Relaxed structures: Fm-3m Pt(111) on P6/mmm YCo5(0001)

3 cells of Pt(111) on 1 of YCo5(0001), with [11-2] along [11-20]; the film is strained by +2.1% and +2.1% in the plane and −2.6% along its normal. The learned potential PET-MAD placed the film on the substrate, for up to three pairs of terminations. DFT then relaxed up to 6 Å on each side of the interface, with the rest of the substrate held and the rest of the film rigid, and the same atoms of each slab alone.

The interface (15 Co, 18 Pt and 3 Y atoms), relaxed in r2SCAN+rVV10:
36
Lattice="4.9212 0 0 -2.4606 4.2618 0 0 0 36" pbc="T T F"
Co 2.461 0 6.524
Co -1.23 2.131 6.524
Co 1.23 2.131 6.524
Y 0 0 8.469
Co 2.461 1.421 8.469
Co 0 2.841 8.469
Co 2.461 0 10.412
Co -1.23 2.131 10.412
Co 1.23 2.131 10.412
Y 2.457 4.258 12.341
Co 2.459 1.409 12.369
Co -0.002 2.844 12.37
Co 1.217 2.129 14.325
Co 3.678 2.126 14.316
Co 0 4.259 14.341
Y 2.459 4.258 16.036
Co 2.431 1.427 16.304
Co 0.016 2.833 16.31
Pt 3.235 0.011 18.353
Pt 0.856 1.47 18.362
Pt -1.595 2.797 18.356
Pt 0.01 0.009 20.609
Pt 2.47 1.432 20.66
Pt 0.011 2.851 20.66
Pt 4.104 1.409 22.867
Pt 1.644 2.844 22.869
Pt -0.828 4.257 22.866
Pt 0.816 1.412 25.068
Pt 3.277 2.833 25.068
Pt 0.817 4.254 25.068
Pt 2.458 1.414 27.257
Pt -0.003 2.835 27.257
Pt 2.458 4.255 27.257
Pt 4.098 1.417 29.484
Pt 1.638 2.838 29.484
Pt -0.823 4.259 29.484

The slab of P6/mmm YCo5(0001) alone (15 Co and 3 Y atoms), relaxed in r2SCAN+rVV10:
18
Lattice="4.9212 0 0 -2.4606 4.2618 0 0 0 23.04" pbc="T T F"
Co 2.461 0 6.66
Co -1.23 2.131 6.66
Co 1.23 2.131 6.66
Y 0 0 8.604
Co 2.461 1.421 8.604
Co 0 2.841 8.604
Co 2.461 0 10.548
Co -1.23 2.131 10.548
Co 1.23 2.131 10.548
Y 0 0 12.508
Co 2.446 1.418 12.499
Co 0.015 2.844 12.499
Co 2.461 0 14.462
Co -1.23 2.131 14.463
Co 1.23 2.131 14.473
Co 2.461 1.398 16.324
Co 0 2.864 16.324
Y 0 0 16.382

The strained slab of Fm-3m Pt(111) alone (18 Pt atoms), relaxed in r2SCAN+rVV10:
18
Lattice="4.9212 0 0 -2.4606 4.2618 0 0 0 25.6" pbc="T T F"
Pt 0.814 1.399 7.322
Pt 3.274 2.818 7.322
Pt 0.813 4.24 7.322
Pt 2.453 1.399 9.548
Pt -0.007 2.819 9.547
Pt 2.453 4.24 9.547
Pt 4.101 1.411 11.725
Pt 1.64 2.832 11.726
Pt -0.821 4.252 11.725
Pt 0.822 1.414 13.895
Pt 3.282 2.834 13.895
Pt 0.822 4.255 13.895
Pt 2.463 1.415 16.084
Pt 0.002 2.836 16.084
Pt -2.458 4.257 16.084
Pt -0.818 1.419 18.312
Pt 1.643 2.839 18.312
Pt -0.818 4.26 18.312

The interface (15 Co, 18 Pt and 3 Y atoms), relaxed in r2SCAN+rVV10:
36
Lattice="4.9212 0 0 -2.4606 4.2618 0 0 0 35.84" pbc="T T F"
Y 0 0 6.543
Co 2.461 1.421 6.543
Co 0 2.841 6.543
Co 2.461 0 8.488
Co -1.23 2.131 8.488
Co 1.23 2.131 8.488
Y 0 0 10.431
Co 2.461 1.421 10.431
Co 0 2.841 10.431
Co 2.458 0 12.382
Co 1.228 2.131 12.357
Co 3.689 2.131 12.363
Co 2.456 1.508 14.29
Co 0 2.752 14.289
Y 2.457 4.261 14.363
Co 2.457 0 16.265
Co 1.223 2.13 16.293
Co 3.684 2.13 16.286
Pt 2.455 4.261 17.344
Pt 2.462 1.41 18.395
Pt -0.018 2.85 18.394
Pt 1.609 0.006 20.536
Pt -0.8 1.398 20.534
Pt 1.663 2.881 20.525
Pt 0.817 1.413 22.759
Pt 3.276 2.838 22.761
Pt 0.823 4.255 22.76
Pt 2.459 1.412 24.965
Pt -0.002 2.833 24.965
Pt 2.458 4.254 24.965
Pt 4.1 1.414 27.154
Pt 1.639 2.835 27.154
Pt -0.821 4.255 27.154
Pt 0.819 1.417 29.381
Pt 3.279 2.838 29.381
Pt 0.819 4.259 29.381
